Relaxed surfaces of GdCuOSe (P4/nmm)

Miller indices refer to the conventional cell with roughly a = 3.9 Å, c = 8.8 Å. A slab's termination, or an adsorbate's site, needn't be the most stable one. Unless it was free, the lattice is the bulk crystal's, which may come from another functional.

A (102) slab (8 Cu, 8 Gd, 8 O and 8 Se atoms), relaxed in r2SCAN:
32
Lattice="3.9084 0 0 0 11.7285 0 0 0 25.6183" pbc="T T F"
O 0.977 3.875 7.741
Se 0.977 7.229 7.965
Cu 0.977 9.612 8.324
Gd 2.931 4.741 8.471
Gd 0.977 1.786 8.552
Se 2.931 11.014 8.569
Cu 2.931 8.132 9.141
O 2.931 2.634 9.239
Cu 0.977 7.117 10.465
O 0.977 1.362 10.716
Se 0.977 4.71 11.058
Gd 0.977 10.892 11.303
Gd 2.931 2.201 11.514
Se 2.931 8.354 11.61
O 2.931 0.015 12.094
Cu 2.931 5.914 12.06
O 0.977 10.418 13.523
Cu 0.977 4.519 13.557
Se 0.977 2.079 14.007
Gd 0.977 8.231 14.103
Gd 2.931 11.27 14.314
Se 2.931 5.723 14.559
O 2.931 9.071 14.901
Cu 2.931 3.316 15.153
O 0.977 7.799 16.378
Cu 0.977 2.301 16.477
Se 0.977 11.148 17.048
Gd 0.977 5.692 17.147
Gd 2.931 8.647 17.065
Cu 2.931 0.821 17.293
Se 2.931 3.204 17.653
O 2.931 6.558 17.876

A (001) slab (8 Cu, 8 Gd, 8 O and 8 Se atoms), relaxed in r2SCAN:
32
Lattice="5.5273 0 0 0 5.5273 0 0 0 32.9076" pbc="T T F"
Cu 2.764 1.382 8.566
Cu 2.764 4.146 8.566
Se 1.033 0 8.883
Se 4.494 2.764 8.883
Gd 4.168 0 10.936
Gd 1.359 2.764 10.936
O 0 1.382 12.093
O 2.764 1.382 12.058
O 0 4.146 12.093
O 2.764 4.146 12.058
Gd 1.394 0 13.229
Gd 4.134 2.764 13.229
Se 4.142 0 14.885
Se 1.385 2.764 14.885
Cu 0 1.382 16.445
Cu 2.764 1.382 16.447
Cu 0 4.146 16.445
Cu 2.764 4.146 16.447
Se 1.379 0 18.006
Se 4.149 2.764 18.006
Gd 4.158 0 19.661
Gd 1.37 2.764 19.661
O 0 1.382 20.832
O 2.764 1.382 20.797
O 0 4.146 20.832
O 2.764 4.146 20.797
Gd 1.405 0 21.954
Gd 4.123 2.764 21.954
Se 3.797 0 24.008
Se 1.73 2.764 24.008
Cu 0 1.382 24.325
Cu 0 4.146 24.325

A (101) slab (6 Cu, 6 Gd, 6 O and 6 Se atoms), relaxed in r2SCAN:
24
Lattice="3.9084 0 0 0 9.5776 0 0 0 25.6143" pbc="T T F"
Se 0.977 6.02 7.68
O 0.977 2.703 8.339
Cu 2.931 6.912 8.647
Gd 2.931 3.769 8.735
Gd 0.977 1.014 9.754
Cu 0.977 6.584 10.125
O 2.931 2.022 10.17
Se 2.931 8.303 10.626
Se 0.977 4.523 11.385
Cu 2.931 6.067 11.794
O 0.977 1.258 11.968
Gd 2.931 2.3 12.461
Gd 0.977 8.886 13.151
O 2.931 0.351 13.644
Cu 0.977 5.119 13.819
Se 2.931 6.663 14.227
Se 0.977 2.883 14.986
O 0.977 9.164 15.442
Cu 2.931 4.602 15.487
Gd 2.931 0.595 15.858
Gd 0.977 7.417 16.877
Cu 0.977 4.274 16.965
O 2.931 8.483 17.273
Se 2.931 5.167 17.932

A (103) slab (10 Cu, 10 Gd, 10 O and 10 Se atoms), relaxed in r2SCAN:
40
Lattice="3.9084 0 0 0 14.6265 0 0 0 25.9341" pbc="T T F"
O 0.977 0.153 7.631
Se 2.931 10.345 7.648
Gd 0.977 12.593 8.139
Cu 2.931 8.232 8.335
Gd 2.931 0.872 8.487
Se 0.977 3.325 8.465
O 2.931 13.345 8.982
Cu 0.977 5.493 9.404
Cu 2.931 3.908 9.826
Se 2.931 6.74 10.017
O 0.977 11.873 10.243
Gd 0.977 9.652 10.319
Cu 0.977 2.874 11.009
Se 0.977 0.413 11.125
Gd 2.931 12.554 11.143
O 2.931 10.259 11.28
Se 2.931 3.812 12.336
Cu 2.931 1.312 12.408
O 0.977 8.622 12.363
Gd 0.977 6.37 12.614
Gd 2.931 9.308 13.314
Cu 0.977 14.366 13.52
O 2.931 7.056 13.565
Se 0.977 11.866 13.592
O 0.977 5.419 14.648
Se 2.931 0.639 14.803
Gd 0.977 3.124 14.785
Cu 2.931 12.804 14.92
Gd 2.931 6.026 15.609
O 2.931 3.805 15.685
Se 0.977 8.938 15.911
Cu 0.977 11.77 16.102
Cu 2.931 10.186 16.524
O 0.977 2.333 16.946
Gd 0.977 0.18 17.442
Se 2.931 12.353 17.463
Cu 0.977 7.447 17.593
Gd 2.931 3.085 17.789
O 2.931 0.899 18.297
Se 0.977 5.333 18.28
